Relaxed structures from a DFT study of these cases:
- an O vacancy with 2 La in place of 2 Hf beside it near the interface of amorphous HfO2 on amorphous In2O3
- an O vacancy near the interface of amorphous HfO2 on amorphous In2O3

They can include metastable forms and reference structures, such as a clean host or a free molecule. Learned potentials proposed many of the starting structures, and made any amorphous part.

A periodic cell (Hf38In52La2O157), relaxed in HSE06:
249
Lattice="11 0 0 0 11 0 0 0 26.2338" pbc="T T T"
O 10.871 9.494 0.05
O 9.515 7.173 0.341
Hf 7.718 8.116 0.271
O 5.773 9.458 0.334
O 10.991 4.53 0.408
Hf 5.583 5.493 0.365
O 1.024 0.848 0.602
In 1.786 5.668 0.616
O 3.881 6.435 0.552
In 9.804 0.223 0.676
O 7.713 0.859 0.764
O 2.716 3.673 0.999
O 2.742 9.714 1.121
In 5.718 0.35 1.435
In 0.752 2.89 1.42
In 4.212 8.299 1.397
O 3.78 1.297 1.626
O 6.52 7.118 1.639
O 8.646 9.354 1.696
O 9.883 1.97 1.936
In 10.742 8.323 1.926
In 7.93 2.882 2.065
O 5.61 4.602 2.133
O 1.536 7.24 2.08
In 2.11 0.173 2.468
O 6.122 2.022 2.662
In 4.21 3.096 2.699
O 1.012 4.745 2.867
O 8.309 4.753 2.973
O 0.247 10.133 3.069
O 1.344 1.965 3.297
O 5.641 10.223 3.276
In 6.597 5.942 3.441
O 4.231 7.619 3.386
In 7.482 9.243 3.36
In 10.181 5.335 3.608
In 2.396 6.492 3.795
O 10.085 7.432 3.754
In 10.277 1.522 3.966
O 8.258 2.107 4.142
O 3.507 4.58 4.139
O 7.231 7.602 4.477
O 2.692 10.594 4.508
In 6.338 1.005 4.591
O 4.319 2.096 4.633
In 1.627 3.631 4.625
O 10.488 3.482 4.828
In 4.272 9.125 4.876
O 7.96 10.533 4.87
In 0.832 9.605 5.027
O 2.278 8.075 5.308
O 6.413 5.072 5.396
O 1.309 5.615 5.531
In 8.271 3.632 5.57
In 9 7.519 5.643
O 10.741 0.481 5.665
O 9.222 5.496 5.657
In 4.795 3.785 5.798
In 3.221 0.918 6.116
O 5.122 10.83 6.121
O 6.649 2.474 6.214
O 1.824 2.561 6.403
O 10.394 8.906 6.436
In 9.034 10.564 6.599
O 4.704 8.063 6.657
In 10.802 4.877 6.914
In 2.626 6.752 6.972
In 6.006 6.408 7.106
O 4.179 5.286 7.175
O 7.63 7.875 7.199
O 4.208 2.412 7.439
O 9.653 3.079 7.411
In 0.355 1.567 7.503
O 1.891 10.901 7.579
In 5.977 1.379 7.825
O 7.444 10.841 7.911
In 5.832 9.355 8.028
O 1.575 4.994 8.086
O 10.132 6.405 8.202
O 10.159 0.076 8.358
In 2.956 3.604 8.539
O 7.315 5.087 8.531
In 0.416 9.271 8.534
O 1.719 7.678 8.571
O 4.666 10.977 8.921
In 8.337 7.05 9.006
O 5.88 7.505 9.063
O 1.521 2.145 9.334
In 8.716 3.446 9.298
In 2.671 0.328 9.573
O 6.625 2.323 9.581
In 0.687 6.037 9.633
O 9.603 8.81 9.617
In 8.643 10.768 9.889
O 10.443 4.35 9.97
O 4.083 4.231 10.11
In 6.07 4.448 10.109
O 6.701 9.923 10.284
O 1.378 9.944 10.394
O 9.345 1.75 10.582
In 5.637 0.672 10.811
In 0.352 2.853 11.034
O 7.967 7.156 11.076
In 5.844 7.928 11.079
O 7.845 4.188 11.22
O 3.671 1.057 11.281
O 1.72 4.654 11.449
O 0.494 7.096 11.385
O 3.684 7.435 11.642
O 5.76 5.82 11.739
In 9.677 8.213 11.672
In 3.685 5.277 11.943
In 1.973 8.597 11.856
O 8.991 10.236 12.009
In 8.264 2.53 12.354
O 6.767 1.07 12.455
O 0.958 1.561 12.635
In 7.676 5.702 12.744
O 10.251 3.644 12.82
In 0.29 5.415 12.825
O 6.103 8.921 12.88
In 3.057 2.081 12.995
In 10.542 0.02 13.129
O 4.519 3.5 13.104
O 0.075 8.998 13.164
O 9.485 6.695 13.261
O 2.894 9.327 13.545
In 7.415 10.338 13.457
O 9.264 1.588 13.943
O 7.299 3.681 14.041
O 3.847 5.734 14.146
O 1.618 3.865 14.192
La 4.584 7.93 14.287
O 6.611 6.208 14.501
O 3.318 0.895 14.627
Hf 0.133 2.63 14.589
O 0.771 6.325 14.619
Hf 5.384 4.375 14.758
Hf 10.304 7.805 14.867
O 8.789 9.266 14.928
O 0.305 0.546 15.043
In 1.959 10.376 14.989
O 7.166 0.483 15.236
Hf 2.364 5.41 15.536
Hf 8.051 2.395 15.574
O 9.761 3.723 15.649
O 0.855 8.709 15.702
O 6.052 8.603 15.935
O 3.593 3.779 15.981
La 4.969 0.78 16.146
O 9.149 6.557 16.14
O 6.051 2.889 16.166
O 3.063 7.281 16.288
Hf 7.083 7.04 16.44
O 0.974 2.407 16.564
O 5.663 5.525 16.647
O 9.216 1.085 16.667
Hf 8.258 10.279 16.691
O 1.989 10.484 17.234
Hf 9.401 4.847 17.296
Hf 0.109 0.751 17.442
O 1.704 5.034 17.411
Hf 1.902 8.389 17.386
O 10.3 9.857 17.388
O 8.062 3.39 17.464
O 6.405 10.741 17.623
Hf 2.588 3.085 17.676
O 8.014 8.449 17.741
Hf 6.237 4.176 17.949
O 3.763 1.326 17.958
O 0.375 7.327 18.139
O 7.628 5.745 18.245
O 4.396 3.703 18.554
O 10.569 4.415 18.811
O 1.429 1.49 18.991
Hf 9.906 8.645 19.006
O 8.467 10.379 18.991
O 10.054 1.538 19.107
O 5.811 7.76 19.233
O 2.806 9.052 19.171
Hf 6.601 9.603 19.18
Hf 2.953 0.132 19.393
Hf 1.168 5.765 19.412
O 3.039 6.385 19.574
O 2.111 3.796 19.651
O 8.891 7.294 20.037
O 6.162 4.46 20.124
O 4.879 10.374 20.076
Hf 0.207 2.884 20.152
Hf 7.073 6.394 20.299
Hf 3.977 7.817 20.429
O 10.543 9.953 20.373
Hf 8.931 0.607 20.525
Hf 4.134 3.597 20.529
O 0.376 7.444 20.614
O 7.181 1.755 20.672
O 3.769 1.614 20.759
O 7.17 10.196 21.142
O 0.281 4.886 21.187
O 8.436 5.12 21.307
O 1.954 10.74 21.291
O 9.579 2.477 21.408
O 5.415 6.825 21.495
Hf 5.634 0.685 21.604
Hf 0.862 9.077 21.777
Hf 7.43 3.484 21.86
O 3.219 4.658 21.947
Hf 9.862 6.53 21.892
O 1.097 2.433 22.007
O 2.764 8.074 22.025
O 7.781 7.541 22.146
O 5.374 2.815 22.192
O 9.299 0.115 22.468
O 9.998 8.507 22.696
O 4.245 10.933 22.814
Hf 2.462 1.044 22.864
Hf 1.329 4.426 22.998
Hf 8.041 9.534 22.959
O 6.405 4.842 23.123
O 0.716 6.469 23.128
Hf 10.23 1.77 23.34
Hf 6.356 6.853 23.42
O 6.763 0.33 23.559
O 8.198 2.809 23.568
Hf 4.414 4.379 23.622
O 6.141 8.869 23.711
O 3.002 2.807 23.832
O 0.815 0.584 23.885
O 1.134 9.022 23.866
O 10.783 3.635 24.006
O 9.335 6.234 23.979
O 4.478 6.434 23.962
Hf 2.569 7.294 24.009
O 2.487 5.199 24.481
Hf 4.995 10.304 24.616
Hf 10.457 7.863 24.742
O 3.132 0.454 24.927
O 3.477 8.918 24.943
O 8.575 9.001 24.862
O 9.362 1.138 25.076
Hf 7.426 1.762 25.138
In 9.422 4.664 25.329
O 6.865 6.563 25.411
O 5.005 3.894 25.51
O 5.481 1.128 25.636
O 1.237 7.282 25.614
Hf 1.749 10.132 25.573
In 3.569 2.262 25.901
O 7.848 3.583 26.218
